Relaxed point defects in Ba3SrO4 (Pm-3m)

Each is one defect in a periodic cell, named by the atoms that it adds and removes. Nearby atoms may have rearranged, and its site needn't be the most stable one. Unless it was free, the lattice is the bulk crystal's, which may come from another functional.

O in place of one Sr atom (Ba18O25Sr5, charge -2), loosely relaxed in r2SCAN:
48
Lattice="-5.462 -5.462 5.462 -5.462 5.462 5.462 -5.462 0 -10.924" pbc="T T T"
Ba -8.142 -0.013 -8.203
O -5.376 -0.007 -7.749
Ba -8.218 -2.807 -5.491
O -10.86 -2.4 -5.468
O -8.025 -0.009 -5.479
O -10.853 2.384 -5.473
Ba -8.214 2.792 -5.479
Sr -5.498 -0.016 -5.386
Ba -10.928 -2.852 -2.827
Ba -8.23 -0.011 -2.792
Ba -10.931 2.838 -2.834
O -8.201 -2.747 -2.745
Ba -5.454 -2.726 -2.728
Ba -13.656 -0.011 -2.695
O -5.467 -0.007 -2.702
Ba -2.601 -0.013 -2.682
O -8.202 2.724 -2.737
Ba -5.455 2.707 -2.738
O -10.902 -0.007 -2.63
Sr -10.855 -0.014 -0.06
Ba -8.212 -2.791 -0.029
O -10.892 -2.744 0.008
O -5.461 -2.715 -0.007
O -13.237 -0.008 0.006
O -8.147 -0.006 0.008
Sr -5.645 -0.01 0.024
O -3.316 -0.007 0.007
O -1.827 -0.011 0.041
O -10.894 2.732 0.014
O -5.464 2.71 -0.018
Ba -8.214 2.776 -0.023
Ba -13.666 -0.013 2.649
O -5.465 -0.004 2.649
O -8.193 -2.754 2.737
O -8.195 2.733 2.738
O -2.732 2.712 2.712
Ba -5.453 -2.824 2.793
O -10.896 -0.008 2.758
Ba -8.181 -0.009 2.75
Ba -5.458 2.811 2.788
Sr -10.919 -0.021 5.398
Sr -5.509 -0.008 5.423
Ba -8.139 -2.787 5.468
O -13.503 -0.008 5.51
O -8.106 -0.008 5.46
Ba -8.145 2.767 5.463
O -10.846 -0.004 7.768
O -8.194 2.727 8.168
